Relaxed structures: Pm-3m TlBr(110) on Pnma SrTa2O6(100)

2 cells of TlBr(110) on 1 of SrTa2O6(100), with [1-10] along [001]; the film is strained by +0.3% and −3.6% in the plane and +1.2% along its normal. The learned potential PET-MAD placed the film on the substrate, for up to three pairs of terminations. DFT then relaxed up to 6 Å on each side of the interface, with the rest of the substrate held and the rest of the film rigid, and the same atoms of each slab alone.

The interface (14 Br, 48 O, 8 Sr, 16 Ta and 14 Tl atoms), relaxed in r2SCAN+rVV10:
100
Lattice="5.6083 0 0 0 7.6219 0 0 0 53.76" pbc="T T F"
O 3.246 0.171 6.601
O 3.256 3.652 6.604
Sr 4.843 1.908 6.994
O 1.987 5.719 8.048
Ta 2.438 3.85 8.194
Ta 2.435 7.589 8.192
O 0.524 0.361 8.574
O 2.75 1.909 8.558
O 0.526 3.454 8.573
O 3.594 4.256 9.667
O 3.592 7.184 9.666
Ta 5.375 0.009 10.33
Ta 5.375 3.795 10.331
O 0.252 5.718 10.324
O 4.867 1.907 10.502
Sr 2.585 5.718 11.531
O 1.221 0.266 11.629
O 1.223 3.549 11.629
O 4.384 4.075 12.166
O 4.384 7.357 12.166
Sr 3.018 1.905 12.336
O 0.789 5.716 13.33
O 5.426 1.905 13.517
Ta 0.212 3.841 13.469
Ta 0.212 7.592 13.469
O 2.023 0.383 14.242
O 2.023 3.428 14.242
O 4.827 4.194 15.062
O 4.827 7.239 15.062
Ta 3.016 0.03 15.835
Ta 3.016 3.781 15.835
O 2.621 5.716 15.787
O 3.594 1.905 15.974
Sr 0.214 5.716 16.968
O 1.58 0.264 17.138
O 1.58 3.547 17.138
O 4.028 4.075 17.669
O 4.028 7.357 17.669
Sr 5.394 1.905 17.838
O 2.015 5.716 18.832
O 2.987 1.905 19.02
Ta 2.592 3.841 18.971
Ta 2.592 7.592 18.971
O 0.781 0.383 19.744
O 0.781 3.428 19.744
O 3.586 4.194 20.564
O 3.586 7.239 20.564
Ta 5.396 0.03 21.337
Ta 5.396 3.781 21.337
O 0.183 5.716 21.289
O 4.819 1.905 21.476
Sr 2.59 5.716 22.47
O 1.224 0.264 22.64
O 1.224 3.547 22.64
O 4.378 4.083 23.177
O 4.378 7.35 23.177
Sr 3.007 1.905 23.309
O 0.775 5.716 24.389
O 5.458 1.905 24.469
Ta 0.184 3.836 24.484
Ta 0.184 7.597 24.484
O 2.061 0.336 25.227
O 2.061 3.474 25.227
O 4.858 4.07 26.09
O 4.858 7.362 26.09
Ta 2.94 0.086 26.854
Ta 2.94 3.724 26.854
O 3.072 5.716 27.082
O 3.5 1.905 27.177
Sr 0.12 5.716 27.76
O 1.563 0.077 28.047
O 1.564 3.734 28.047
Tl 1.477 1.905 29.812
Br 4.387 3.845 29.89
Br 4.386 7.586 29.89
Tl 2.001 5.714 30.492
Tl 4.585 1.901 32.723
Br 1.855 0.009 33.056
Br 1.855 3.795 33.056
Tl 4.724 5.711 33.116
Tl 1.864 1.901 35.802
Br 4.668 3.807 35.802
Tl 1.864 5.712 35.802
Br 4.668 7.618 35.802
Tl 4.668 1.901 38.631
Br 1.864 3.807 38.631
Tl 4.668 5.712 38.631
Br 1.864 7.618 38.631
Tl 1.864 1.901 41.459
Br 4.668 3.807 41.459
Tl 1.864 5.712 41.459
Br 4.668 7.618 41.459
Tl 4.67 1.903 44.349
Tl 4.67 5.714 44.349
Br 1.863 0.004 44.364
Br 1.863 3.815 44.364
Br 4.667 0.004 47.089
Tl 1.873 1.899 47.072
Br 4.667 3.815 47.089
Tl 1.873 5.71 47.072

The strained slab of Pm-3m TlBr(110) alone (14 Br and 14 Tl atoms), relaxed in r2SCAN+rVV10:
28
Lattice="5.6083 0 0 0 7.6219 0 0 0 30.24" pbc="T T F"
Br 4.654 0 6.657
Tl 1.887 1.895 6.672
Br 4.655 3.814 6.661
Tl 1.885 5.711 6.673
Br 1.864 0.004 9.397
Tl 4.674 1.895 9.397
Br 1.858 3.809 9.393
Tl 4.674 5.711 9.399
Tl 1.864 1.899 12.296
Br 4.668 3.805 12.296
Tl 1.864 5.71 12.296
Br 4.668 7.616 12.296
Tl 4.668 1.899 15.125
Br 1.864 3.805 15.125
Tl 4.668 5.71 15.125
Br 1.864 7.616 15.125
Tl 1.864 1.899 17.954
Br 4.668 3.805 17.954
Tl 1.864 5.71 17.954
Br 4.668 7.616 17.954
Tl 4.669 1.901 20.843
Tl 4.669 5.712 20.843
Br 1.863 0.002 20.858
Br 1.863 3.813 20.858
Br 4.667 0.002 23.583
Tl 1.873 1.897 23.567
Br 4.667 3.813 23.583
Tl 1.873 5.708 23.567
